Relaxed point defects in Lu3Hf2N5 (R-3m)

Each is one defect in a periodic cell, named by the atoms that it adds and removes. Nearby atoms may have rearranged, and its site needn't be the most stable one. Unless it was free, the lattice is the bulk crystal's, which may come from another functional.

One N vacancy (Hf18Lu27N44), relaxed in r2SCAN:
89
Lattice="4.9066 8.4986 0 -9.8133 0 0 -1.6355 0.9443 13.4405" pbc="T T T"
Lu -6.509 0.018 0.039
Lu -0.032 0.019 0.038
Lu -3.27 5.628 0.039
N -4.906 0.943 1.41
N -1.635 0.944 1.411
N -8.178 0.955 1.414
N -6.546 3.78 1.414
N -3.27 3.777 1.41
N 0.003 3.777 1.415
N -4.916 6.605 1.414
N -1.625 6.604 1.414
N 1.637 6.607 1.415
Hf -6.553 1.884 2.673
Hf -3.272 1.889 2.662
Hf 0.012 1.884 2.674
Hf -4.908 4.733 2.673
Hf -1.635 4.735 2.672
Hf 1.636 4.721 2.666
Hf -0.011 7.547 2.672
Hf 3.281 7.546 2.674
Hf -3.27 7.554 2.665
N -8.179 2.837 3.93
N -4.9 2.829 3.919
N -1.641 2.829 3.921
N -6.547 5.664 3.93
N -3.272 5.661 3.925
N 0.004 5.663 3.931
N -4.913 8.502 3.928
N -1.632 8.501 3.925
N 1.636 8.506 3.921
Lu -8.179 0.941 5.366
Lu -4.908 0.943 5.366
Lu -1.632 0.942 5.368
Lu -6.543 3.777 5.361
Lu -3.271 3.779 5.366
Lu 0.001 3.778 5.364
Lu -4.904 6.613 5.366
Lu -1.637 6.611 5.367
Lu 1.635 6.609 5.364
N -6.539 1.89 6.717
N -3.274 1.89 6.713
N -0.001 1.888 6.72
N -4.906 4.718 6.717
N -1.636 4.721 6.711
N 1.634 4.722 6.717
N -3.27 7.554 6.72
N 0 7.555 6.711
N 3.271 7.555 6.72
Lu -8.176 2.832 8.074
Lu -4.907 2.833 8.082
Lu -1.637 2.832 8.077
Lu -6.541 5.665 8.074
Lu -3.273 5.666 8.077
Lu 0 5.666 8.093
Lu -4.906 8.498 8.101
Lu -1.637 8.5 8.077
Lu 1.635 8.5 8.077
N -4.907 0.946 9.519
N -1.644 0.949 9.513
N -8.169 0.95 9.514
N -6.539 3.775 9.52
N -3.272 3.777 9.519
N 0 3.765 9.509
N -4.907 6.599 9.514
N -1.645 6.616 9.509
N 1.646 6.616 9.509
Hf -9.813 1.95 10.739
Hf -6.595 7.523 10.739
Hf -3.219 7.524 10.742
Hf -6.555 1.881 10.771
Hf -3.258 1.881 10.769
Hf -8.172 4.718 10.77
Hf -4.906 4.736 10.771
Hf -1.642 4.718 10.772
Hf 0 7.562 10.772
N -8.173 2.833 12.031
N -4.908 2.834 12.027
N -1.639 2.831 12.031
N -6.54 5.662 12.031
N -3.276 5.662 12.031
N 0.001 5.665 12.032
N -1.635 8.504 12.031
N 1.635 8.503 12.031
Lu -9.813 3.768 13.434
Lu -6.549 3.781 13.43
Lu -3.264 3.781 13.429
Lu -8.169 6.615 13.434
Lu -1.643 6.614 13.435
Lu 0 9.434 13.429
